Relaxed structures: Na(110) on W-ended WC(0001) (tungsten carbide structure)

The metal film is strained to fit the substrate, and the learned potential PET-MAD placed it. DFT then relaxed the substrate's upper half and the film's two nearest planes, with the rest of the film rigid.

The strained film alone (28 Na atoms), relaxed in r2SCAN+rVV10:
28
Lattice="5.8134 0 0 -2.9067 15.1036 0 0 0 29.6867" pbc="T T F"
Na 5.38 1.461 15.219
Na 2.473 3.636 15.224
Na 2.483 7.987 15.236
Na 2.484 12.231 15.232
Na -0.441 5.841 15.251
Na -0.455 10.106 15.27
Na -0.445 14.366 15.254
Na 2.461 1.47 18.176
Na -0.444 3.633 18.173
Na 2.46 5.803 18.18
Na -0.446 7.961 18.217
Na 2.46 10.108 18.199
Na -0.447 12.25 18.217
Na 2.459 14.408 18.178
Na 5.363 1.475 21.223
Na 2.456 3.632 21.223
Na -0.451 5.79 21.223
Na 2.456 7.948 21.223
Na -0.451 10.105 21.223
Na 2.456 12.263 21.223
Na -0.451 14.421 21.223
Na 2.456 1.475 24.199
Na -0.451 3.632 24.199
Na 2.456 5.79 24.199
Na -0.451 7.948 24.199
Na 2.456 10.105 24.199
Na -0.451 12.263 24.199
Na 2.456 14.421 24.199

The substrate's slab alone (36 C and 36 W atoms), relaxed in r2SCAN+rVV10:
72
Lattice="5.8134 0 0 -2.9067 15.1036 0 0 0 29.6867" pbc="T T F"
C 1.447 0.84 5.5
C 4.353 0.84 5.5
C -0.007 3.357 5.5
C 2.9 3.357 5.5
C 1.447 5.874 5.5
C 4.353 5.874 5.5
C -0.007 8.392 5.5
C 2.9 8.392 5.5
C -1.46 10.909 5.5
C 1.447 10.909 5.5
C -0.007 13.426 5.5
C 2.9 13.426 5.5
W 2.904 0.001 6.59
W 5.81 0.001 6.59
W 1.45 2.518 6.59
W 4.357 2.518 6.59
W -0.003 5.036 6.59
W 2.903 5.036 6.59
W 1.45 7.553 6.59
W 4.357 7.553 6.59
W -0.003 10.07 6.59
W 2.904 10.07 6.59
W -1.457 12.587 6.59
W 1.45 12.587 6.59
C 1.453 0.839 8.089
C 4.36 0.839 8.089
C 0 3.356 8.089
C 2.907 3.356 8.089
C 1.453 5.874 8.089
C 4.36 5.874 8.089
C 0 8.391 8.089
C 2.907 8.391 8.089
C -1.453 10.908 8.089
C 1.453 10.908 8.089
C 0 13.425 8.089
C 2.907 13.425 8.089
W 2.906 0 9.461
W 5.812 0 9.461
W 1.452 2.517 9.461
W 4.359 2.517 9.461
W -0.001 5.034 9.461
W 2.906 5.034 9.461
W 1.452 7.552 9.461
W 4.359 7.552 9.461
W -0.001 10.069 9.461
W 2.906 10.069 9.461
W -1.454 12.586 9.461
W 1.452 12.586 9.461
C 1.452 0.838 10.905
C 4.359 0.838 10.905
C -0.002 3.356 10.905
C 2.905 3.356 10.905
C 1.452 5.873 10.905
C 4.358 5.873 10.905
C -0.002 8.39 10.905
C 2.905 8.39 10.905
C -1.455 10.907 10.905
C 1.452 10.907 10.905
C -0.002 13.425 10.905
C 2.905 13.425 10.905
W 2.905 0 12.259
W 5.812 0 12.259
W 1.452 2.517 12.259
W 4.359 2.517 12.259
W -0.001 5.035 12.259
W 2.905 5.035 12.259
W 1.452 7.552 12.259
W 4.359 7.552 12.259
W -0.001 10.069 12.259
W 2.905 10.069 12.259
W -1.455 12.586 12.259
W 1.452 12.586 12.259

The strained film alone (28 Na atoms), relaxed in r2SCAN+rVV10:
28
Lattice="5.8134 0 0 -2.9067 15.1036 0 0 0 29.6867" pbc="T T F"
Na 5.372 1.479 14.598
Na 2.465 3.637 14.598
Na -0.441 5.795 14.598
Na 2.465 7.952 14.598
Na -0.441 10.11 14.598
Na 2.465 12.268 14.598
Na -0.441 14.425 14.598
Na 2.46 1.479 17.53
Na -0.447 3.637 17.53
Na 2.46 5.795 17.53
Na -0.446 7.952 17.53
Na 2.46 10.11 17.53
Na -0.446 12.268 17.53
Na 2.46 14.425 17.53
Na 5.369 1.48 20.51
Na 2.462 3.637 20.51
Na -0.444 5.795 20.51
Na 2.462 7.953 20.51
Na -0.444 10.11 20.51
Na 2.462 12.268 20.51
Na -0.444 14.426 20.51
Na 2.462 1.48 23.487
Na -0.444 3.637 23.487
Na 2.462 5.795 23.487
Na -0.444 7.953 23.487
Na 2.462 10.11 23.487
Na -0.444 12.268 23.487
Na 2.462 14.426 23.487
